Relaxed structures: Fm-3m Li2O(111) on F-43m InP(111)A

7 cells of Li2O(111) on 4 of InP(111)A, with [12-3] along [10-1]; the film is strained by −2.5% and −2.5% in the plane and +1.4% along its normal. The learned potential PET-MAD placed the film on the substrate, for up to three pairs of terminations. DFT then relaxed up to 6 Å on each side of the interface, with the rest of the substrate held and the rest of the film rigid, and the same atoms of each slab alone.

The interface (28 In, 98 Li, 49 O and 28 P atoms), relaxed in r2SCAN+rVV10:
203
Lattice="8.3241 0 0 4.162 7.2089 0 0 0 56" pbc="T T F"
In 2.091 1.187 7.28
P 10.403 6.005 8.358
P 4.055 2.339 8.575
P 8.444 2.329 8.567
P 6.247 6.134 8.579
In 6.249 3.601 9.091
In 10.407 3.769 9.501
In 8.472 7.127 9.506
In 12.339 7.119 9.502
P 6.243 3.603 11.786
P 2.084 3.61 12.031
P 4.159 7.205 12.03
P 8.328 7.207 12.032
In 2.081 1.202 12.799
In 6.243 1.202 12.799
In 4.162 4.806 12.799
In 8.324 4.806 12.799
P 2.081 1.202 15.348
P 6.243 1.202 15.348
P 4.162 4.806 15.348
P 8.324 4.806 15.348
In 4.162 2.403 16.198
In 8.324 2.403 16.198
In 6.243 6.007 16.198
In 10.405 6.007 16.198
P 4.162 2.403 18.746
P 8.324 2.403 18.746
P 6.243 6.007 18.746
P 10.405 6.007 18.746
In 0 0 19.596
In 4.162 0 19.596
In 2.081 3.604 19.596
In 6.243 3.604 19.596
P 0 0 22.145
P 4.162 0 22.145
P 2.081 3.604 22.145
P 6.243 3.604 22.145
In 2.081 1.202 22.994
In 6.243 1.202 22.994
In 4.162 4.806 22.994
In 8.324 4.806 22.994
P 2.056 1.248 25.542
P 6.213 1.152 25.53
P 4.203 4.78 25.538
P 8.324 4.799 25.552
In 4.174 2.378 26.419
In 8.243 2.381 26.408
In 10.443 5.966 26.395
In 6.253 6.052 26.377
P 6.005 6.325 28.896
P 8.113 2.186 28.978
P 4.175 2.33 29.034
P 10.734 6.005 28.951
In 10.202 3.542 29.053
In 6.259 3.906 29.43
In 8.42 6.864 29.414
Li 12.207 7.188 31.212
Li 6.613 6.203 31.342
Li 7.62 2.827 31.438
Li 4.293 4.035 31.438
Li 9.939 5.138 31.417
Li 5.122 1.187 31.471
Li 2.103 1.954 31.513
O 6.25 4.319 31.769
O 8.571 6.543 31.763
O 6.853 1.335 32.241
O 9.271 3.402 32.153
O 3.264 5.43 32.247
O 1.49 0.282 32.255
O 3.87 2.366 32.29
Li 8.006 4.773 32.556
Li 3.291 0.629 32.79
Li 5.68 2.748 32.809
Li 4.971 5.832 32.818
Li 10.474 6.854 32.772
Li 8.634 1.588 32.885
Li 2.673 3.718 32.889
Li 9.194 3.407 34.127
Li 1.517 0.288 34.18
Li 6.827 1.337 34.169
Li 3.877 2.351 34.181
Li 6.255 4.431 34.239
Li 3.252 5.441 34.178
Li 8.63 6.467 34.218
O 3.295 0.622 34.85
O 8.015 4.778 34.787
O 5.063 5.778 34.841
O 10.387 6.819 34.836
O 8.626 1.671 34.861
O 5.666 2.73 34.851
O 2.664 3.73 34.877
Li 5.063 0.996 35.515
Li 2.078 2.022 35.505
Li 7.449 3.037 35.509
Li 4.446 4.073 35.517
Li 9.812 5.09 35.512
Li 6.838 6.145 35.522
Li 12.189 7.165 35.497
Li 3.272 0.642 36.843
Li 8.623 1.672 36.843
Li 5.65 2.702 36.843
Li 2.677 3.732 36.843
Li 8.028 4.762 36.843
Li 5.056 5.791 36.843
Li 10.407 6.821 36.843
O 5.056 0.987 37.513
O 2.083 2.017 37.513
O 7.434 3.046 37.513
O 4.461 4.076 37.513
O 9.813 5.106 37.513
O 6.84 6.136 37.513
O 12.191 7.166 37.513
Li 1.488 0.299 38.184
Li 6.839 1.329 38.184
Li 3.866 2.359 38.184
Li 9.217 3.389 38.184
Li 6.244 4.419 38.184
Li 3.271 5.449 38.184
Li 8.623 6.478 38.184
Li 5.056 0.986 39.514
Li 2.083 2.015 39.514
Li 7.434 3.045 39.514
Li 4.461 4.075 39.514
Li 9.812 5.105 39.514
Li 6.839 6.135 39.514
Li 12.19 7.165 39.514
O 1.488 0.3 40.184
O 6.84 1.33 40.184
O 3.867 2.36 40.184
O 9.218 3.39 40.184
O 6.245 4.42 40.184
O 3.272 5.449 40.184
O 8.623 6.479 40.184
Li 3.271 0.643 40.855
Li 8.623 1.673 40.855
Li 5.65 2.702 40.855
Li 2.677 3.732 40.855
Li 8.028 4.762 40.855
Li 5.055 5.792 40.855
Li 10.406 6.822 40.855
Li 1.488 0.299 42.186
Li 6.839 1.329 42.186
Li 3.866 2.359 42.186
Li 9.218 3.389 42.186
Li 6.245 4.418 42.186
Li 3.272 5.448 42.186
Li 8.623 6.478 42.186
O 3.272 0.643 42.855
O 8.623 1.673 42.855
O 5.65 2.703 42.855
O 2.678 3.733 42.855
O 8.029 4.763 42.855
O 5.056 5.793 42.855
O 10.407 6.822 42.855
Li 5.055 0.986 43.526
Li 2.082 2.016 43.526
Li 7.433 3.046 43.526
Li 4.46 4.075 43.526
Li 9.812 5.105 43.526
Li 6.839 6.135 43.526
Li 12.19 7.165 43.526
Li 3.272 0.644 44.838
Li 8.623 1.674 44.838
Li 5.651 2.703 44.838
Li 2.678 3.733 44.838
Li 8.029 4.763 44.838
Li 5.056 5.793 44.838
Li 10.407 6.823 44.838
O 5.059 0.987 45.493
O 2.086 2.017 45.493
O 7.437 3.047 45.493
O 4.464 4.077 45.493
O 9.816 5.107 45.493
O 6.843 6.136 45.493
O 12.194 7.166 45.493
Li 1.488 0.301 46.164
Li 6.839 1.331 46.164
Li 3.866 2.361 46.164
Li 9.217 3.391 46.164
Li 6.244 4.421 46.164
Li 3.271 5.45 46.164
Li 8.623 6.48 46.164
Li 5.058 0.986 47.486
Li 2.085 2.016 47.486
Li 7.436 3.046 47.486
Li 4.463 4.076 47.486
Li 9.815 5.105 47.486
Li 6.842 6.135 47.486
Li 12.193 7.165 47.486
O 1.49 0.3 48.155
O 6.841 1.33 48.155
O 3.869 2.36 48.155
O 9.22 3.39 48.155
O 6.247 4.42 48.155
O 3.274 5.449 48.155
O 8.625 6.479 48.155
Li 3.272 0.644 48.803
Li 8.623 1.674 48.803
Li 5.65 2.704 48.803
Li 2.677 3.734 48.803
Li 8.029 4.763 48.803
Li 5.056 5.793 48.803
Li 10.407 6.823 48.803

The strained slab of Fm-3m Li2O(111) alone (98 Li and 49 O atoms), relaxed in r2SCAN+rVV10:
147
Lattice="8.3241 0 0 4.162 7.2089 0 0 0 30.24" pbc="T T F"
Li 5.047 0.98 6.472
Li 2.074 2.01 6.473
Li 7.426 3.04 6.473
Li 4.453 4.069 6.473
Li 9.804 5.099 6.473
Li 6.831 6.129 6.473
Li 12.182 7.159 6.473
O 1.48 0.293 7.119
O 6.831 1.323 7.118
O 3.858 2.353 7.119
O 9.209 3.383 7.119
O 6.236 4.413 7.119
O 3.263 5.442 7.119
O 8.614 6.472 7.119
Li 3.263 0.637 7.792
Li 8.614 1.666 7.792
Li 5.641 2.696 7.792
Li 2.668 3.726 7.793
Li 8.019 4.756 7.793
Li 5.047 5.786 7.793
Li 10.398 6.816 7.793
Li 1.479 0.294 9.12
Li 6.831 1.324 9.12
Li 3.857 2.354 9.121
Li 9.209 3.384 9.12
Li 6.235 4.413 9.121
Li 3.263 5.443 9.12
Li 8.614 6.473 9.121
O 3.263 0.637 9.789
O 8.614 1.667 9.789
O 5.641 2.697 9.789
O 2.668 3.727 9.789
O 8.019 4.757 9.789
O 5.046 5.787 9.789
O 10.397 6.816 9.789
Li 5.046 0.981 10.458
Li 2.073 2.01 10.458
Li 7.424 3.041 10.459
Li 4.451 4.071 10.459
Li 9.802 5.1 10.458
Li 6.83 6.13 10.458
Li 12.181 7.16 10.458
Li 3.262 0.638 11.778
Li 8.613 1.668 11.778
Li 5.64 2.698 11.778
Li 2.667 3.728 11.778
Li 8.018 4.757 11.778
Li 5.046 5.787 11.778
Li 10.397 6.817 11.778
O 5.046 0.982 12.447
O 2.073 2.012 12.447
O 7.424 3.042 12.447
O 4.452 4.072 12.447
O 9.803 5.102 12.447
O 6.83 6.132 12.447
O 12.181 7.162 12.447
Li 1.478 0.295 13.119
Li 6.829 1.325 13.119
Li 3.856 2.355 13.119
Li 9.207 3.385 13.119
Li 6.234 4.415 13.119
Li 3.261 5.444 13.119
Li 8.613 6.474 13.119
Li 5.046 0.981 14.449
Li 2.073 2.011 14.449
Li 7.424 3.041 14.449
Li 4.451 4.071 14.449
Li 9.802 5.101 14.449
Li 6.829 6.13 14.449
Li 12.181 7.16 14.449
O 1.479 0.296 15.118
O 6.83 1.326 15.118
O 3.857 2.356 15.118
O 9.208 3.385 15.118
O 6.235 4.415 15.118
O 3.262 5.445 15.118
O 8.614 6.475 15.118
Li 3.261 0.638 15.79
Li 8.613 1.668 15.79
Li 5.64 2.698 15.79
Li 2.667 3.728 15.79
Li 8.018 4.758 15.79
Li 5.045 5.788 15.79
Li 10.396 6.817 15.79
Li 1.478 0.295 17.12
Li 6.829 1.325 17.12
Li 3.857 2.354 17.12
Li 9.208 3.384 17.12
Li 6.235 4.414 17.12
Li 3.262 5.444 17.12
Li 8.613 6.474 17.12
O 3.262 0.639 17.789
O 8.614 1.669 17.789
O 5.641 2.699 17.789
O 2.668 3.729 17.789
O 8.019 4.758 17.789
O 5.046 5.788 17.789
O 10.397 6.818 17.789
Li 5.045 0.982 18.461
Li 2.072 2.011 18.461
Li 7.423 3.041 18.461
Li 4.451 4.071 18.461
Li 9.802 5.101 18.461
Li 6.829 6.131 18.461
Li 12.18 7.161 18.461
Li 3.262 0.639 19.772
Li 8.614 1.669 19.772
Li 5.641 2.699 19.772
Li 2.668 3.729 19.772
Li 8.019 4.759 19.772
Li 5.046 5.789 19.772
Li 10.397 6.819 19.772
O 5.049 0.983 20.427
O 2.076 2.013 20.427
O 7.427 3.043 20.427
O 4.454 4.072 20.427
O 9.806 5.102 20.427
O 6.833 6.132 20.427
O 12.184 7.162 20.427
Li 1.478 0.297 21.098
Li 6.829 1.327 21.098
Li 3.856 2.357 21.098
Li 9.207 3.386 21.098
Li 6.234 4.416 21.098
Li 3.261 5.446 21.098
Li 8.613 6.476 21.098
Li 5.048 0.982 22.421
Li 2.075 2.012 22.421
Li 7.426 3.041 22.421
Li 4.453 4.071 22.421
Li 9.805 5.101 22.421
Li 6.832 6.131 22.421
Li 12.183 7.161 22.421
O 1.48 0.296 23.09
O 6.832 1.326 23.09
O 3.859 2.356 23.09
O 9.21 3.385 23.09
O 6.237 4.415 23.09
O 3.264 5.445 23.09
O 8.615 6.475 23.09
Li 3.262 0.64 23.738
Li 8.613 1.67 23.738
Li 5.64 2.7 23.738
Li 2.667 3.729 23.738
Li 8.019 4.759 23.738
Li 5.046 5.789 23.738
Li 10.397 6.819 23.738

The interface (28 In, 98 Li, 49 O and 28 P atoms), relaxed in r2SCAN+rVV10:
203
Lattice="8.3241 0 0 4.162 7.2089 0 0 0 56" pbc="T T F"
P 4.209 2.432 7.112
P 8.28 2.431 7.109
P 6.242 5.951 7.108
In 0.385 0.223 8.209
In 3.786 0.215 8.202
In 2.081 3.165 8.208
In 6.245 3.604 8.184
P 6.245 3.603 10.746
P 10.407 3.626 10.719
P 8.344 7.197 10.718
P 12.468 7.197 10.719
In 2.082 1.201 11.584
In 6.243 1.217 11.569
In 4.178 4.798 11.569
In 8.311 4.798 11.569
P 2.081 1.202 14.125
P 6.243 1.202 14.125
P 4.162 4.806 14.125
P 8.324 4.806 14.125
In 4.162 2.403 14.974
In 8.324 2.403 14.974
In 6.243 6.007 14.974
In 10.405 6.007 14.974
P 4.162 2.403 17.523
P 8.324 2.403 17.523
P 6.243 6.007 17.523
P 10.405 6.007 17.523
In 0 0 18.373
In 4.162 0 18.373
In 2.081 3.604 18.373
In 6.243 3.604 18.373
P 0 0 20.921
P 4.162 0 20.921
P 2.081 3.604 20.921
P 6.243 3.604 20.921
In 2.081 1.202 21.771
In 6.243 1.202 21.771
In 4.162 4.806 21.771
In 8.324 4.806 21.771
P 2.081 1.202 24.32
P 6.243 1.202 24.32
P 4.162 4.806 24.32
P 8.324 4.806 24.32
In 10.405 6.007 24.881
In 4.145 2.393 25.255
In 8.34 2.393 25.255
In 6.242 6.026 25.254
P 10.387 5.994 27.335
P 4.245 2.447 27.862
P 8.26 2.425 27.86
P 6.232 5.934 27.859
In 10.405 3.716 28.434
In 12.361 7.131 28.431
In 8.423 7.151 28.43
In 6.259 3.609 29.167
P 10.4 5.996 30.269
Li 7.614 0.395 31.56
Li 5.103 2.276 31.596
Li 7.943 3.265 31.597
Li 2.781 3.999 31.561
Li 5.669 5.23 31.598
Li 8.316 6.378 31.558
Li 2.075 1.187 31.693
O 10.401 5.992 31.968
O 3.846 0.835 32.381
O 6.848 1.864 32.445
O 9.819 2.896 32.383
O 4.438 3.923 32.444
O 7.426 4.982 32.449
O 5.048 7.038 32.383
Li 5.621 0.541 32.958
Li 9.185 4.58 32.961
Li 3.906 5.647 32.958
Li 8.629 1.578 33.081
Li 3.299 2.524 33.079
Li 6.238 3.59 33.065
Li 6.785 6.667 33.081
Li 3.859 0.823 34.377
Li 6.827 1.868 34.378
Li 9.823 2.913 34.378
Li 4.451 3.938 34.378
Li 7.432 4.961 34.379
Li 5.03 7.033 34.378
Li 10.399 5.992 34.527
O 5.643 0.475 35.037
O 9.231 4.632 35.038
O 3.838 5.66 35.037
O 8.621 1.54 35.074
O 3.27 2.549 35.073
O 6.237 3.589 35.08
O 6.82 6.679 35.074
Li 7.442 0.181 35.734
Li 2.075 1.186 35.729
Li 5.048 2.215 35.719
Li 8.021 3.247 35.719
Li 2.684 4.25 35.734
Li 5.641 5.306 35.719
Li 8.586 6.336 35.734
Li 5.642 0.5 37.059
Li 8.615 1.53 37.059
Li 3.264 2.56 37.059
Li 6.237 3.589 37.059
Li 9.21 4.619 37.059
Li 3.859 5.649 37.059
Li 6.832 6.679 37.059
O 7.426 0.155 37.728
O 2.075 1.185 37.728
O 5.048 2.215 37.728
O 8.021 3.245 37.728
O 2.67 4.275 37.728
O 5.643 5.305 37.728
O 8.616 6.335 37.728
Li 3.858 0.843 38.4
Li 6.831 1.873 38.4
Li 9.804 2.902 38.4
Li 4.453 3.932 38.4
Li 7.426 4.962 38.4
Li 10.399 5.992 38.4
Li 5.047 7.022 38.4
Li 7.426 0.157 39.73
Li 2.075 1.187 39.73
Li 5.048 2.216 39.73
Li 8.021 3.246 39.73
Li 2.67 4.276 39.73
Li 5.642 5.306 39.73
Li 8.615 6.336 39.73
O 3.859 0.842 40.399
O 6.832 1.872 40.399
O 9.805 2.902 40.399
O 4.454 3.931 40.399
O 7.426 4.961 40.399
O 10.399 5.991 40.399
O 5.048 7.021 40.399
Li 5.642 0.5 41.071
Li 8.615 1.529 41.071
Li 3.264 2.559 41.071
Li 6.236 3.589 41.071
Li 9.209 4.619 41.071
Li 3.858 5.649 41.071
Li 6.831 6.678 41.071
Li 3.859 0.843 42.401
Li 6.832 1.873 42.401
Li 9.804 2.903 42.401
Li 4.453 3.933 42.401
Li 7.426 4.963 42.401
Li 10.399 5.992 42.401
Li 5.048 7.022 42.401
O 5.643 0.499 43.07
O 8.616 1.528 43.07
O 3.264 2.558 43.07
O 6.237 3.588 43.07
O 9.21 4.618 43.07
O 3.859 5.648 43.07
O 6.832 6.678 43.07
Li 7.426 0.156 43.742
Li 2.075 1.186 43.742
Li 5.047 2.216 43.742
Li 8.02 3.246 43.742
Li 2.669 4.276 43.742
Li 5.642 5.305 43.742
Li 8.615 6.335 43.742
Li 5.643 0.498 45.053
Li 8.616 1.528 45.053
Li 3.265 2.558 45.053
Li 6.237 3.588 45.053
Li 9.21 4.618 45.053
Li 3.859 5.648 45.053
Li 6.832 6.677 45.053
O 7.429 0.155 45.708
O 2.078 1.185 45.708
O 5.051 2.215 45.708
O 8.024 3.244 45.708
O 2.673 4.274 45.708
O 5.646 5.304 45.708
O 8.619 6.334 45.708
Li 3.858 0.841 46.379
Li 6.831 1.871 46.379
Li 9.804 2.901 46.379
Li 4.453 3.93 46.379
Li 7.426 4.96 46.379
Li 10.399 5.99 46.379
Li 5.047 7.02 46.379
Li 7.428 0.156 47.701
Li 2.077 1.186 47.701
Li 5.05 2.216 47.701
Li 8.023 3.246 47.701
Li 2.672 4.275 47.701
Li 5.645 5.305 47.701
Li 8.618 6.335 47.701
O 3.861 0.842 48.371
O 6.834 1.872 48.371
O 9.807 2.902 48.371
O 4.455 3.931 48.371
O 7.428 4.961 48.371
O 10.401 5.991 48.371
O 5.05 7.021 48.371
Li 5.643 0.498 49.019
Li 8.615 1.528 49.019
Li 3.264 2.558 49.019
Li 6.237 3.587 49.019
Li 9.21 4.617 49.019
Li 3.859 5.647 49.019
Li 6.832 6.677 49.019
